Relaxed structures: P6/mmm YB2(10-11) on P21212 As2SO6(001)

7 cells of YB2(10-11) on 2 of As2SO6(001), with [10-1-2] along [100]; the film is strained by −0.5% and −3.9% in the plane and +0.8% along its normal. The learned potential PET-MAD placed the film on the substrate, for up to three pairs of terminations. DFT then relaxed up to 6 Å on each side of the interface, with the rest of the substrate held and the rest of the film rigid, and the same atoms of each slab alone.

The strained slab of P6/mmm YB2(10-11) alone (84 B and 42 Y atoms), relaxed in r2SCAN+rVV10:
126
Lattice="-9.2276 0 0 -4.6138 -11.4766 0 0 0 25.6" pbc="T T F"
Y -4.499 -10.465 6.877
Y -9.112 -8.826 6.878
Y -4.499 -7.186 6.878
Y -9.112 -5.547 6.877
Y -4.499 -3.907 6.877
Y -9.112 -2.268 6.877
Y -4.499 -0.628 6.877
B -7.09 -10.462 6.962
B -11.704 -8.823 6.962
B -7.09 -7.183 6.962
B -2.477 -5.544 6.962
B -7.09 -3.904 6.962
B -2.476 -2.265 6.962
B -7.09 -0.625 6.962
B -11.162 -10.463 7.48
B -6.548 -8.823 7.48
B -11.161 -7.184 7.48
B -6.548 -5.544 7.48
B -1.934 -3.905 7.48
B -6.548 -2.265 7.48
B -1.934 -0.626 7.48
B -10.001 -10.461 8.961
B -5.387 -8.822 8.961
B -10.001 -7.183 8.961
B -5.387 -5.543 8.961
B -10.001 -3.903 8.961
B -5.387 -2.264 8.961
B -0.774 -0.625 8.961
Y -7.474 -10.46 9.39
Y -12.087 -8.82 9.39
Y -7.474 -7.181 9.39
Y -2.86 -5.541 9.39
Y -7.474 -3.902 9.39
Y -2.86 -2.262 9.39
Y -7.474 -0.623 9.39
B -4.87 -10.462 9.716
B -9.484 -8.822 9.716
B -4.87 -7.182 9.716
B -9.484 -5.543 9.716
B -4.87 -3.904 9.716
B -9.484 -2.264 9.716
B -4.87 -0.624 9.716
B -13.018 -10.462 11.274
B -8.404 -8.822 11.274
B -3.79 -7.183 11.274
B -8.404 -5.543 11.274
B -3.79 -3.904 11.274
B -8.404 -2.264 11.274
B -3.79 -0.625 11.274
Y -10.438 -10.462 11.647
Y -5.825 -8.823 11.647
Y -10.438 -7.183 11.647
Y -5.825 -5.544 11.647
Y -10.438 -3.904 11.647
Y -5.825 -2.265 11.647
Y -1.211 -0.625 11.647
B -7.86 -10.463 12.033
B -12.474 -8.823 12.033
B -7.86 -7.184 12.033
B -3.246 -5.544 12.033
B -7.86 -3.905 12.033
B -3.246 -2.265 12.033
B -7.86 -0.626 12.033
B -6.774 -10.463 13.572
B -11.388 -8.824 13.572
B -6.774 -7.184 13.572
B -11.388 -5.545 13.572
B -6.774 -3.905 13.572
B -2.16 -2.266 13.572
B -6.774 -0.626 13.572
Y -13.421 -10.462 13.959
Y -8.807 -8.823 13.959
Y -4.194 -7.183 13.959
Y -8.807 -5.544 13.959
Y -4.194 -3.904 13.959
Y -8.807 -2.265 13.959
Y -4.194 -0.625 13.959
B -10.836 -10.463 14.336
B -6.222 -8.823 14.336
B -10.836 -7.184 14.336
B -6.222 -5.544 14.336
B -1.608 -3.905 14.336
B -6.222 -2.265 14.336
B -1.609 -0.625 14.336
B -9.747 -10.463 15.926
B -5.133 -8.823 15.926
B -9.747 -7.184 15.926
B -5.133 -5.544 15.926
B -9.747 -3.905 15.926
B -5.133 -2.265 15.926
B -0.52 -0.626 15.926
Y -7.154 -10.463 16.21
Y -11.767 -8.824 16.21
Y -7.154 -7.184 16.21
Y -2.54 -5.545 16.21
Y -7.154 -3.905 16.21
Y -2.54 -2.266 16.21
Y -7.154 -0.626 16.21
B -4.603 -10.462 16.662
B -9.217 -8.823 16.662
B -4.603 -7.183 16.662
B -9.217 -5.544 16.662
B -4.603 -3.904 16.662
B -9.217 -2.265 16.662
B -4.603 -0.625 16.662
B -12.666 -10.461 18.154
B -8.052 -8.821 18.154
B -3.439 -7.182 18.154
B -8.052 -5.542 18.154
B -3.439 -3.903 18.154
B -8.052 -2.263 18.154
B -3.439 -0.624 18.154
B -7.498 -10.462 18.671
B -12.112 -8.822 18.671
B -7.498 -7.183 18.671
B -2.885 -5.543 18.671
B -7.498 -3.904 18.671
B -2.885 -2.264 18.671
B -7.498 -0.625 18.671
Y -10.093 -10.46 18.752
Y -5.479 -8.821 18.752
Y -10.093 -7.181 18.752
Y -5.479 -5.542 18.752
Y -10.093 -3.902 18.752
Y -5.479 -2.263 18.752
Y -0.865 -0.623 18.752
